Relaxed structures: Fm-3m CaO(100) on F-43m BeS(100)

2 cells of CaO(100) on 2 of BeS(100), with [010] along [001]; the film is strained by +1.5% and +1.5% in the plane and −0.5% along its normal. The learned potential PET-MAD placed the film on the substrate, for up to three pairs of terminations. DFT then relaxed up to 6 Å on each side of the interface, with the rest of the substrate held and the rest of the film rigid, and the same atoms of each slab alone.

The interface (16 Be, 16 Ca, 16 O and 16 S atoms), relaxed in r2SCAN+rVV10:
64
Lattice="3.4399 3.4399 0 -3.4399 3.4399 0 0 0 50.4" pbc="T T F"
Be 0 0.002 6.994
S -0.003 1.859 7.158
S 0 5.022 7.159
Be 1.719 1.719 8.41
Be 1.721 5.157 8.412
S -1.726 3.438 9.635
S 1.725 3.439 9.636
Be 0 3.44 10.845
Be 0 0 10.853
S 0 1.72 12.048
S 0 5.16 12.048
Be -1.72 1.72 13.265
Be 1.72 1.72 13.265
S -1.72 3.44 14.481
S 1.72 3.44 14.481
Be 0 0 15.697
Be 0 3.44 15.697
S 0 1.72 16.913
S 0 5.16 16.913
Be -1.72 1.72 18.129
Be 1.72 1.72 18.129
S -1.72 3.44 19.346
S 1.72 3.44 19.346
Be 0 3.438 20.556
Be 0 6.879 20.551
S 0 1.712 21.763
S 0 5.165 21.763
Be -1.719 1.72 22.968
Be 1.719 1.72 22.968
S -1.763 3.438 24.209
S 1.765 3.439 24.208
Be 0.001 3.456 25.124
O 0.001 3.47 26.675
Ca -1.714 1.741 26.768
Ca 1.72 1.743 26.768
O 0.001 0.042 27.024
Ca 0.003 0.027 29.201
O -1.719 1.748 29.166
O 1.724 1.747 29.166
Ca 0.002 3.468 29.195
O 0.003 0.028 31.558
Ca -1.717 1.748 31.558
Ca 1.722 1.748 31.558
O 0.003 3.467 31.558
Ca 0.003 0.028 33.943
O -1.717 1.748 33.943
O 1.722 1.748 33.943
Ca 0.003 3.467 33.943
O 0.003 0.028 36.329
Ca -1.717 1.748 36.329
Ca 1.722 1.748 36.329
O 0.003 3.467 36.329
Ca 0.003 0.028 38.714
O -1.717 1.748 38.714
O 1.722 1.748 38.714
Ca 0.003 3.467 38.714
O 0.001 0.027 41.083
Ca -1.716 1.747 41.09
Ca 1.724 1.747 41.09
O 0.001 3.467 41.083
Ca 0.003 0.025 43.435
O -1.718 1.744 43.408
O 1.721 1.744 43.408
Ca 0.003 3.465 43.435

The strained slab of Fm-3m CaO(100) alone (16 Ca and 16 O atoms), relaxed in r2SCAN+rVV10:
32
Lattice="3.4399 3.4399 0 -3.4399 3.4399 0 0 0 30.24" pbc="T T F"
O 0.004 0.025 6.85
Ca -1.715 1.746 6.831
Ca 1.724 1.746 6.831
O 0.004 3.465 6.85
Ca 0.004 0.026 9.171
O -1.716 1.746 9.161
O 1.724 1.746 9.161
Ca 0.004 3.466 9.171
O 0.004 0.027 11.543
Ca -1.716 1.747 11.543
Ca 1.724 1.747 11.543
O 0.004 3.466 11.543
Ca 0.004 0.027 13.928
O -1.716 1.747 13.928
O 1.724 1.747 13.928
Ca 0.004 3.466 13.928
O 0.004 0.027 16.313
Ca -1.716 1.747 16.313
Ca 1.724 1.747 16.313
O 0.004 3.466 16.313
Ca 0.004 0.027 18.699
O -1.716 1.747 18.699
O 1.724 1.747 18.699
Ca 0.004 3.466 18.699
O 0.003 0.026 21.067
Ca -1.714 1.746 21.075
Ca 1.726 1.746 21.075
O 0.003 3.466 21.067
Ca 0.005 0.024 23.419
O -1.716 1.743 23.393
O 1.723 1.743 23.393
Ca 0.005 3.464 23.419

The interface (16 Be, 16 Ca, 16 O and 16 S atoms), relaxed in r2SCAN+rVV10:
64
Lattice="3.4399 3.4399 0 -3.4399 3.4399 0 0 0 53.76" pbc="T T F"
S -0.003 5.164 7.395
Be -1.294 5.158 8.819
Be 1.286 5.158 8.82
S -1.725 3.438 9.912
S 1.719 3.438 9.911
Be -0.003 0.022 11.138
Be -0.002 3.416 11.133
S 0 5.157 12.331
S 0 1.721 12.354
Be -1.72 1.72 13.551
Be 1.72 1.72 13.551
S -1.72 3.44 14.767
S 1.72 3.44 14.767
Be 0 0 15.983
Be 0 3.44 15.983
S 0 1.72 17.199
S 0 5.16 17.199
Be -1.72 1.72 18.416
Be 1.72 1.72 18.416
S -1.72 3.44 19.632
S 1.72 3.44 19.632
Be 0 0 20.848
Be 0 3.44 20.848
S 0 1.72 22.068
S 0 5.16 22.052
Be -1.7 5.161 23.273
Be 1.7 5.161 23.273
S -1.72 3.441 24.5
S 1.72 3.441 24.5
Be 0 0.42 25.599
Be 0 3.024 25.601
S 0 1.72 27.023
O 0 0.01 29.8
Ca -1.718 1.752 29.757
Ca 1.717 1.752 29.757
O 0 3.495 29.798
Ca 0 0.031 32.112
O -1.716 1.753 32.1
O 1.715 1.753 32.1
Ca 0 3.475 32.111
O 0 0.033 34.483
Ca -1.72 1.753 34.483
Ca 1.72 1.753 34.483
O 0 3.473 34.483
Ca 0 0.033 36.868
O -1.72 1.753 36.868
O 1.72 1.753 36.868
Ca 0 3.473 36.868
O 0 0.033 39.253
Ca -1.72 1.753 39.253
Ca 1.72 1.753 39.253
O 0 3.473 39.253
Ca 0 0.033 41.639
O -1.72 1.753 41.639
O 1.72 1.753 41.639
Ca 0 3.473 41.639
O -0.002 0.033 44.007
Ca -1.719 1.753 44.015
Ca 1.721 1.753 44.015
O -0.002 3.473 44.007
O -1.721 1.75 46.333
O 1.719 1.75 46.333
Ca 0 0.03 46.359
Ca 0 3.47 46.359
